Relaxed crystal structures

YbAlB4 (Cmmm), relaxed in r2SCAN:
{"group": "Cmmm", "cell": {"a": 7.324, "b": 9.351, "c": 3.469}, "sites": [["Yb", "4i", 0, 0.1994, 0], ["Al", "4g", 0.3175, 0, 0], ["B", "4h", 0.1201, 0, 0.5], ["B", "4j", 0, 0.4075, 0.5], ["B", "8q", 0.2226, 0.3401, 0.5]]}

SrYbGa4 (P6/mmm), relaxed in r2SCAN:
{"group": "P6/mmm", "cell": {"a": 4.258, "c": 8.967}, "sites": [["Sr", "1a", 0, 0, 0], ["Yb", "1b", 0, 0, 0.5], ["Ga", "4h", "1/3", "2/3", 0.2709]]}

EuYbGa4 (P-6m2), relaxed in r2SCAN:
{"group": "P-6m2", "cell": {"a": 4.452, "c": 7.414}, "sites": [["Yb", "1a", 0, 0, 0], ["Eu", "1b", 0, 0, 0.5], ["Ga", "2h", "1/3", "2/3", 0.2003], ["Ga", "2i", "2/3", "1/3", 0.2749]]}

YbYGa4 (P6/mmm), relaxed in r2SCAN:
{"group": "P6/mmm", "cell": {"a": 4.187, "c": 8.352}, "sites": [["Yb", "1a", 0, 0, 0], ["Y", "1b", 0, 0, 0.5], ["Ga", "4h", "1/3", "2/3", 0.2536]]}

YbLuGa4 (Imm2), relaxed in r2SCAN:
{"group": "Imm2", "cell": {"a": 4.229, "b": 6.912, "c": 7.988}, "sites": [["Yb", "2a", 0, 0, 0.55], ["Lu", "2b", 0, 0.5, 0.4423], ["Ga", "4d", 0, 0.1989, 0.1574], ["Ga", "4d", 0, 0.2992, 0.834]]}

YbLuGa4 (Pmmn), relaxed in r2SCAN:
{"group": "Pmmn", "origin": 2, "cell": {"a": 4.326, "b": 7.152, "c": 7.562}, "sites": [["Yb", "2a", 0.25, 0.25, 0.7415], ["Lu", "2b", 0.25, 0.75, 0.7372], ["Ga", "4e", 0.25, 0.039, 0.0805], ["Ga", "4e", 0.25, 0.5109, 0.4139]]}

YbLuGa4 (Pmma), relaxed in r2SCAN:
{"group": "Pmma", "cell": {"a": 7.206, "b": 4.323, "c": 7.505}, "sites": [["Yb", "2e", 0.25, 0, 0], ["Lu", "2f", 0.25, 0.5, 0.5003], ["Ga", "4i", 0.0206, 0, 0.3349], ["Ga", "4j", 0.021, 0.5, 0.8315]]}

YbLuGa4 (P-3m1), relaxed in r2SCAN:
{"group": "P-3m1", "cell": {"a": 4.357, "c": 14.172}, "sites": [["Yb", "2c", 0, 0, 0.1275], ["Lu", "2c", 0, 0, 0.3779], ["Ga", "2d", "1/3", "2/3", 0.0149], ["Ga", "2d", "1/3", "2/3", 0.2427], ["Ga", "2d", "1/3", "2/3", 0.7316], ["Ga", "2d", "1/3", "2/3", 0.5077]]}
